Relaxed structures from a DFT study of S on N's site at the prismatic stacking fault on (11-20) in GaN (P63mc)

They can include metastable forms and reference structures, such as a clean host or a free molecule. Learned potentials proposed many of the starting structures, and made any amorphous part.

A guest at one site (Ga120N119S, charge +1), relaxed in r2SCAN:
240
Lattice="10.3685 0 0 0 11.0286 0 -2.5921 0 24.0629" pbc="T T T"
Ga 0.012 0.918 0.731
S 3.242 0.921 0.731
Ga 5.51 0.917 0.731
N 8.415 0.919 0.731
N 0.631 4.591 0.731
Ga 2.58 4.59 0.731
N 5.805 4.585 0.731
Ga 7.76 4.599 0.731
Ga -0.011 6.433 0.731
N 3.219 6.424 0.731
Ga 5.174 6.428 0.731
N 8.405 6.434 0.731
Ga 2.486 9.827 0.731
N 0.584 10.072 0.731
N 5.871 10.07 0.731
Ga 7.826 10.073 0.731
Ga -0.025 3.708 2.334
Ga 5.187 3.681 2.337
N 8.406 3.698 2.329
N 0.632 7.339 2.33
N 5.813 7.341 2.326
Ga 7.765 7.34 2.332
Ga 5.187 9.179 2.33
N 8.406 9.178 2.343
N 0.585 1.852 2.356
N 5.872 1.852 2.357
Ga 7.827 1.854 2.358
N 3.224 3.722 2.36
Ga 2.584 7.302 2.354
N 3.225 9.142 2.351
Ga -0.025 9.168 2.356
Ga 2.485 1.976 2.576
Ga 5.188 0.92 3.935
N 8.407 0.912 3.939
N 0.633 4.597 3.929
N 5.815 4.593 3.926
Ga 7.766 4.601 3.935
Ga -0.013 6.433 3.935
N 3.232 6.441 3.949
Ga 5.184 6.433 3.933
N 8.405 6.436 3.925
N 0.633 10.106 3.921
Ga 2.582 10.105 3.934
N 5.806 10.108 3.916
Ga 7.761 10.105 3.931
Ga -0.025 0.904 3.957
N 3.226 0.923 3.98
Ga 2.585 4.63 3.968
N 0.635 1.835 5.526
N 5.816 1.836 5.521
Ga 7.767 1.844 5.532
Ga -0.008 3.674 5.526
N 3.225 3.679 5.531
Ga 5.18 3.675 5.526
N 8.409 3.679 5.516
N 0.633 7.352 5.517
Ga 2.585 7.367 5.535
N 5.819 7.353 5.516
Ga 7.771 7.358 5.523
Ga -0.008 9.187 5.526
N 3.225 9.201 5.52
Ga 5.177 9.189 5.523
N 8.408 9.196 5.516
Ga 2.587 1.843 5.582
Ga -0.011 0.907 7.117
N 3.232 0.923 7.138
Ga 5.181 0.907 7.116
N 8.41 0.928 7.111
N 0.635 4.59 7.107
Ga 2.584 4.614 7.12
N 5.82 4.59 7.107
Ga 7.77 4.61 7.108
Ga -0.008 6.423 7.108
N 3.228 6.446 7.111
Ga 5.178 6.424 7.108
N 8.411 6.443 7.105
N 0.634 10.104 7.106
Ga 2.584 10.122 7.116
N 5.819 10.103 7.104
Ga 7.769 10.122 7.108
N 0.647 1.837 8.691
N 5.833 1.837 8.69
Ga 2.59 1.862 8.726
Ga 7.775 1.86 8.71
Ga -0.003 3.66 8.708
N 3.24 3.684 8.693
Ga 5.184 3.66 8.708
N 8.424 3.683 8.686
N 0.648 7.35 8.686
Ga 2.59 7.374 8.711
N 5.832 7.35 8.686
Ga 7.775 7.373 8.705
Ga -0.002 9.172 8.707
N 3.24 9.195 8.69
Ga 5.183 9.172 8.706
N 8.424 9.196 8.686
Ga 0.006 0.935 10.253
Ga 5.192 0.936 10.254
N 3.252 0.976 10.262
N 8.434 0.975 10.253
N 0.658 4.543 10.251
N 5.843 4.543 10.252
Ga 2.599 4.585 10.255
Ga 7.783 4.584 10.25
Ga 0.006 6.451 10.251
N 3.251 6.492 10.255
Ga 5.191 6.451 10.251
N 8.434 6.491 10.251
N 0.658 10.055 10.251
Ga 2.599 10.096 10.254
N 5.842 10.056 10.251
Ga 7.783 10.096 10.251
Ga 2.6 0.933 12.105
Ga 7.784 0.934 12.1
N 0.659 0.975 12.094
N 5.843 0.975 12.096
N 3.251 4.543 12.097
N 8.435 4.542 12.094
Ga 0.007 4.583 12.098
Ga 5.192 4.583 12.1
N 0.659 6.491 12.094
Ga 2.6 6.451 12.102
N 5.843 6.492 12.096
Ga 7.784 6.45 12.099
Ga 0.007 10.095 12.099
N 3.251 10.053 12.098
Ga 5.192 10.095 12.1
N 8.435 10.054 12.095
Ga 0 1.86 13.638
Ga 5.185 1.859 13.643
Ga 2.592 3.659 13.644
Ga 7.776 3.659 13.643
Ga 0 7.373 13.642
Ga 5.185 7.373 13.645
Ga 2.592 9.172 13.646
Ga 7.776 9.172 13.644
N 3.242 1.837 13.661
N 8.426 1.836 13.658
N 0.649 3.682 13.657
N 5.834 3.682 13.66
N 3.242 7.35 13.662
N 8.426 7.35 13.66
N 0.649 9.195 13.659
N 5.834 9.196 13.661
N 0.639 0.926 15.229
Ga 2.588 0.908 15.24
N 5.822 0.927 15.238
Ga 7.771 0.908 15.238
Ga -0.005 4.61 15.236
N 3.23 4.59 15.24
Ga 5.18 4.609 15.241
N 8.414 4.59 15.238
N 0.638 6.442 15.237
Ga 2.588 6.422 15.242
N 5.822 6.442 15.24
Ga 7.771 6.423 15.241
Ga -0.005 10.123 15.238
N 3.23 10.104 15.241
Ga 5.18 10.123 15.242
N 8.414 10.104 15.239
Ga -0.004 1.845 16.805
N 3.23 1.838 16.826
Ga 5.182 1.844 16.821
N 8.413 1.838 16.823
N 0.637 3.681 16.822
Ga 2.59 3.675 16.823
N 5.821 3.68 16.829
Ga 7.773 3.675 16.822
Ga -0.003 7.357 16.819
N 3.229 7.351 16.829
Ga 5.182 7.357 16.825
N 8.413 7.351 16.828
N 0.637 9.192 16.825
Ga 2.59 9.187 16.825
N 5.821 9.194 16.829
Ga 7.773 9.187 16.823
N 0.64 0.915 18.389
Ga 2.592 0.917 18.406
N 5.818 0.92 18.415
Ga 7.768 0.917 18.403
N -1.957 4.596 18.418
Ga -0.005 4.603 18.402
N 3.228 4.597 18.419
Ga 5.18 4.599 18.413
N 0.636 6.438 18.415
Ga 2.589 6.434 18.414
N 5.819 6.435 18.421
Ga 7.771 6.433 18.412
N -1.958 10.11 18.419
Ga -0.005 10.111 18.405
N 3.227 10.109 18.422
Ga 5.18 10.111 18.413
Ga -0.006 1.84 19.944
N -1.957 1.838 20.001
N 3.224 1.838 20.006
Ga 5.175 1.841 19.994
N 0.633 3.675 19.996
Ga 2.588 3.677 20
N 5.817 3.675 20.011
Ga 7.768 3.676 19.999
N -1.959 7.354 20.01
Ga -0.007 7.364 19.991
N 3.227 7.355 20.011
Ga 5.179 7.355 20.003
N 0.633 9.198 20.006
Ga 2.585 9.191 20.004
N 5.816 9.192 20.011
Ga 7.769 9.189 19.999
N 0.634 0.921 21.546
Ga 2.596 0.921 21.591
N 5.815 0.91 21.586
Ga 7.752 0.905 21.568
N -1.959 4.597 21.596
Ga -0.007 4.629 21.557
N 3.223 4.594 21.599
Ga 5.174 4.6 21.59
N 0.64 6.44 21.577
Ga 2.592 6.434 21.593
N 5.813 6.434 21.601
Ga 7.763 6.434 21.59
N -1.959 10.106 21.604
Ga -0.011 10.104 21.592
N 3.214 10.109 21.61
Ga 5.169 10.104 21.594
Ga -0.107 1.975 22.949
N -2.007 1.852 23.17
N 3.279 1.852 23.169
Ga 5.234 1.853 23.168
N 0.632 3.721 23.166
Ga 2.595 3.681 23.188
N 5.814 3.697 23.197
Ga 7.751 3.708 23.191
N -1.96 7.339 23.195
Ga -0.008 7.302 23.172
N 3.221 7.341 23.2
Ga 5.173 7.339 23.194
N 0.633 9.141 23.174
Ga 2.595 9.179 23.196
N 5.814 9.177 23.183
Ga 7.751 9.168 23.17

A guest at one site (Ga120N119S, charge +1), relaxed in r2SCAN:
240
Lattice="10.3685 0 0 0 11.0286 0 -2.5921 0 24.0629" pbc="T T T"
Ga 5.187 0.908 0.739
Ga 5.188 6.438 0.746
Ga -0.025 6.466 0.743
N 8.406 6.455 0.737
N 0.632 10.096 0.739
N 5.813 10.098 0.734
Ga 7.765 10.097 0.741
Ga -0.025 0.897 0.765
N 3.225 0.87 0.76
N 8.406 0.906 0.751
N 0.585 4.609 0.764
N 5.872 4.61 0.765
Ga 7.827 4.611 0.767
N 3.225 6.479 0.769
Ga 2.584 10.059 0.763
Ga 2.485 4.732 0.985
N 0.634 1.835 2.33
Ga 2.582 1.833 2.342
N 5.806 1.837 2.325
Ga 7.761 1.833 2.34
Ga 5.189 3.678 2.343
N 8.407 3.668 2.348
N 0.634 7.355 2.338
N 5.816 7.351 2.335
Ga 7.766 7.357 2.344
Ga -0.013 9.191 2.343
Ga 5.185 9.191 2.341
N 8.406 9.192 2.334
Ga -0.024 3.662 2.366
N 3.227 3.679 2.389
Ga 2.585 7.386 2.377
N 3.233 9.197 2.358
Ga -0.008 0.917 3.935
N 3.225 0.928 3.928
Ga 5.177 0.919 3.931
N 8.409 0.922 3.923
N 0.635 4.594 3.933
N 5.816 4.595 3.929
Ga 7.767 4.599 3.94
Ga -0.008 6.433 3.935
N 3.225 6.434 3.938
Ga 5.18 6.433 3.935
N 8.409 6.434 3.923
N 0.633 10.111 3.924
Ga 2.585 10.122 3.943
N 5.819 10.112 3.924
Ga 7.771 10.113 3.931
Ga 2.587 4.598 3.991
N 0.635 1.837 5.516
Ga 2.587 1.842 5.529
N 5.82 1.836 5.514
Ga 7.772 1.842 5.522
Ga -0.007 3.673 5.531
N 3.232 3.675 5.547
Ga 5.184 3.672 5.529
N 8.41 3.679 5.52
N 0.635 7.352 5.517
Ga 2.588 7.362 5.533
N 5.82 7.352 5.517
Ga 7.773 7.358 5.521
Ga -0.005 9.189 5.522
N 3.228 9.197 5.521
Ga 5.181 9.19 5.521
N 8.412 9.194 5.515
Ga -0.006 0.907 7.106
N 3.229 0.927 7.109
Ga 5.179 0.908 7.105
N 8.413 0.928 7.104
N 0.637 4.591 7.109
Ga 2.586 4.611 7.125
N 5.822 4.591 7.109
Ga 7.771 4.61 7.109
Ga -0.006 6.424 7.107
N 3.23 6.443 7.112
Ga 5.18 6.424 7.107
N 8.413 6.443 7.105
N 0.637 10.104 7.105
Ga 2.587 10.124 7.11
N 5.822 10.104 7.105
Ga 7.771 10.123 7.104
N 0.649 1.836 8.684
N 5.833 1.836 8.684
Ga 2.592 1.859 8.706
Ga 7.776 1.859 8.703
Ga -0.001 3.658 8.705
N 3.243 3.68 8.695
Ga 5.185 3.658 8.706
N 8.425 3.681 8.686
N 0.649 7.351 8.684
Ga 2.592 7.375 8.708
N 5.834 7.351 8.686
Ga 7.776 7.374 8.703
Ga -0.001 9.173 8.702
N 3.242 9.197 8.688
Ga 5.185 9.173 8.703
N 8.425 9.197 8.684
Ga 0.008 0.935 10.246
Ga 5.192 0.935 10.247
N 8.435 0.976 10.249
N 0.659 4.543 10.248
Ga 7.784 4.583 10.247
Ga 0.008 6.451 10.246
Ga 5.192 6.451 10.248
N 8.435 6.491 10.249
N 0.659 10.056 10.249
Ga 2.6 10.097 10.249
Ga 7.784 10.096 10.247
N 3.251 0.976 10.252
N 5.844 4.543 10.251
Ga 2.6 4.583 10.253
N 3.251 6.491 10.253
N 5.843 10.056 10.25
Ga 2.6 0.935 12.097
Ga 7.784 0.935 12.095
N 0.659 0.975 12.092
N 5.843 0.976 12.093
N 3.252 4.543 12.096
N 8.435 4.542 12.092
Ga 0.007 4.582 12.09
Ga 5.193 4.583 12.096
N 0.659 6.491 12.091
Ga 2.6 6.452 12.097
N 5.844 6.492 12.094
Ga 7.784 6.451 12.095
Ga 0.008 10.096 12.094
N 3.251 10.056 12.095
Ga 5.192 10.097 12.096
N 8.435 10.056 12.093
Ga 0 1.858 13.637
Ga 5.184 1.859 13.64
N 0.65 3.68 13.648
Ga 2.593 3.658 13.639
Ga 7.775 3.658 13.636
Ga 0 7.375 13.635
Ga 5.185 7.375 13.64
Ga 2.593 9.174 13.641
Ga 7.776 9.173 13.64
N 3.241 1.836 13.66
N 8.426 1.836 13.658
N 5.833 3.681 13.657
N 3.242 7.351 13.659
N 8.426 7.351 13.657
N 0.65 9.197 13.656
N 5.833 9.197 13.659
N 0.637 0.927 15.234
Ga 2.587 0.908 15.239
N 5.821 0.928 15.239
Ga 7.771 0.908 15.236
Ga -0.006 4.611 15.218
N 3.231 4.591 15.236
Ga 5.179 4.61 15.234
N 8.413 4.591 15.233
N 0.638 6.443 15.232
Ga 2.588 6.424 15.237
N 5.821 6.443 15.238
Ga 7.77 6.424 15.236
Ga -0.005 10.124 15.233
N 3.23 10.104 15.239
Ga 5.179 10.123 15.239
N 8.413 10.104 15.238
Ga -0.005 1.842 16.814
N 3.228 1.836 16.829
Ga 5.18 1.842 16.821
N 8.411 1.837 16.826
N 0.64 3.675 16.796
Ga 2.592 3.673 16.815
N 5.819 3.68 16.823
Ga 7.769 3.673 16.812
Ga -0.004 7.362 16.81
N 3.228 7.352 16.827
Ga 5.181 7.358 16.822
N 8.412 7.352 16.826
N 0.636 9.197 16.822
Ga 2.589 9.19 16.822
N 5.82 9.195 16.828
Ga 7.772 9.189 16.821
N 0.633 0.928 18.415
Ga 2.585 0.919 18.413
N 5.817 0.922 18.42
Ga 7.769 0.917 18.408
N -1.957 4.594 18.41
Ga -0.005 4.598 18.352
N 3.224 4.595 18.415
Ga 5.175 4.599 18.403
N 0.633 6.434 18.405
Ga 2.588 6.434 18.409
N 5.818 6.434 18.42
Ga 7.769 6.433 18.408
N -1.959 10.111 18.419
Ga -0.007 10.122 18.4
N 3.227 10.112 18.42
Ga 5.179 10.113 18.412
N -1.959 1.835 20.013
Ga -0.01 1.833 20.001
N 3.214 1.837 20.019
Ga 5.169 1.833 20.003
N 0.635 3.679 19.954
Ga 2.597 3.678 20
N 5.815 3.668 19.995
Ga 7.752 3.662 19.977
N -1.958 7.355 20.005
Ga -0.007 7.386 19.966
N 3.224 7.351 20.008
Ga 5.174 7.357 19.999
N 0.641 9.197 19.986
Ga 2.593 9.191 20.002
N 5.814 9.192 20.01
Ga 7.764 9.191 19.999
Ga -0.107 4.733 21.358
N 0.633 0.87 21.583
Ga 2.595 0.908 21.605
N 5.814 0.906 21.592
Ga 7.752 0.897 21.578
N -2.007 4.609 21.579
N 3.28 4.61 21.578
Ga 5.235 4.611 21.577
Ga 2.596 6.438 21.597
N 0.633 6.479 21.574
N 5.814 6.455 21.606
Ga 7.751 6.466 21.6
N -1.96 10.096 21.604
Ga -0.008 10.059 21.581
N 3.221 10.098 21.609
Ga 5.173 10.097 21.603
Ga -0.106 1.556 23.203
N -2.007 1.801 23.203
N 3.279 1.799 23.203
Ga 5.235 1.802 23.203
S 0.65 3.679 23.203
Ga 2.918 3.675 23.203
N 5.823 3.676 23.203
Ga 7.789 3.675 23.203
N -1.96 7.348 23.203
Ga -0.012 7.347 23.203
N 3.213 7.343 23.203
Ga 5.168 7.357 23.203
N 0.627 9.181 23.203
Ga 2.582 9.186 23.203
N 5.813 9.191 23.203
Ga 7.766 9.191 23.203
